Relaxed crystal structures

Au2Sb4Te3 (P-3m1), relaxed in r2SCAN:
{"group": "P-3m1", "cell": {"a": 4.222, "c": 16.014}, "sites": [["Te", "1a", 0, 0, 0], ["Sb", "2d", "1/3", "2/3", 0.1248], ["Te", "2d", "2/3", "1/3", 0.2418], ["Au", "2c", 0, 0, 0.3502], ["Sb", "2d", "1/3", "2/3", 0.4418]]}

Ag2Sb4Te3 (P-3m1), relaxed in r2SCAN:
{"group": "P-3m1", "cell": {"a": 4.263, "c": 15.801}, "sites": [["Te", "1a", 0, 0, 0], ["Ag", "2d", "1/3", "2/3", 0.1031], ["Te", "2d", "2/3", "1/3", 0.2012], ["Sb", "2c", 0, 0, 0.3287], ["Sb", "2d", "1/3", "2/3", 0.4353]]}

CuSb2Te2I (P-3m1), relaxed in r2SCAN:
{"group": "P-3m1", "cell": {"a": 4.179, "c": 24.911}, "sites": [["Sb", "2d", "1/3", "2/3", 0.0325], ["Te", "2c", 0, 0, 0.1311], ["Sb", "2d", "2/3", "1/3", 0.2072], ["Te", "2d", "1/3", "2/3", 0.2794], ["I", "2d", "2/3", "1/3", 0.4244], ["Cu", "2d", "1/3", "2/3", 0.472]]}

Au2Sb4Te3 (P-3m1), relaxed in PBEsol:
{"group": "P-3m1", "cell": {"a": 4.131, "c": 16.095}, "sites": [["Te", "1a", 0, 0, 0], ["Sb", "2d", "1/3", "2/3", 0.1244], ["Te", "2d", "2/3", "1/3", 0.2456], ["Au", "2c", 0, 0, 0.3482], ["Sb", "2d", "1/3", "2/3", 0.4382]]}

AuSnSb (P63/mmc), relaxed in r2SCAN:
{"group": "P6_3/mmc", "cell": {"a": 4.317, "c": 18.533}, "sites": [["Sn", "2a", 0, 0, 0], ["Sb", "4f", "1/3", "2/3", 0.0991], ["Au", "4f", "2/3", "1/3", 0.1716], ["Sn", "2b", 0, 0, 0.25]]}

AuSnSb (R3m), relaxed in r2SCAN:
{"group": "R3m", "cell": {"a": 4.253, "c": 43.604}, "sites": [["Sn", "3a", 0, 0, 0], ["Au", "3a", 0, 0, 0.3642], ["Sn", "3a", 0, 0, 0.7304], ["Au", "3a", 0, 0, 0.431], ["Sn", "3a", 0, 0, 0.1311], ["Au", "3a", 0, 0, 0.4977], ["Sb", "3a", 0, 0, 0.8605], ["Sb", "3a", 0, 0, 0.2454], ["Sb", "3a", 0, 0, 0.6156]]}

CuAu2Sn3Sb3 (R3m), relaxed in r2SCAN:
{"group": "R3m", "cell": {"a": 4.213, "c": 42.711}, "sites": [["Sn", "3a", 0, 0, 0], ["Au", "3a", 0, 0, 0.366], ["Sn", "3a", 0, 0, 0.733], ["Cu", "3a", 0, 0, 0.4288], ["Sn", "3a", 0, 0, 0.1243], ["Au", "3a", 0, 0, 0.4916], ["Sb", "3a", 0, 0, 0.8563], ["Sb", "3a", 0, 0, 0.2423], ["Sb", "3a", 0, 0, 0.6139]]}

AgAu2Sn3Sb3 (R3m), relaxed in r2SCAN:
{"group": "R3m", "cell": {"a": 4.275, "c": 42.916}, "sites": [["Sn", "3a", 0, 0, 0], ["Au", "3a", 0, 0, 0.3649], ["Sn", "3a", 0, 0, 0.7319], ["Au", "3a", 0, 0, 0.4329], ["Sn", "3a", 0, 0, 0.1314], ["Ag", "3a", 0, 0, 0.4999], ["Sb", "3a", 0, 0, 0.8645], ["Sb", "3a", 0, 0, 0.2455], ["Sb", "3a", 0, 0, 0.6176]]}

AgSnSb (P213), relaxed in PBEsol:
{"group": "P2_13", "cell": {"a": 6.673}, "sites": [["Ag", "4a", -0.0018, -0.0018, -0.0018], ["Sn", "4a", 0.3864, 0.3864, 0.3864], ["Sb", "4a", 0.6391, 0.6391, 0.6391]]}

AuSnSb (P213), relaxed in r2SCAN:
{"group": "P2_13", "cell": {"a": 6.691}, "sites": [["Au", "4a", -0.0008, -0.0008, -0.0008], ["Sn", "4a", 0.3794, 0.3794, 0.3794], ["Sb", "4a", 0.6273, 0.6273, 0.6273]]}
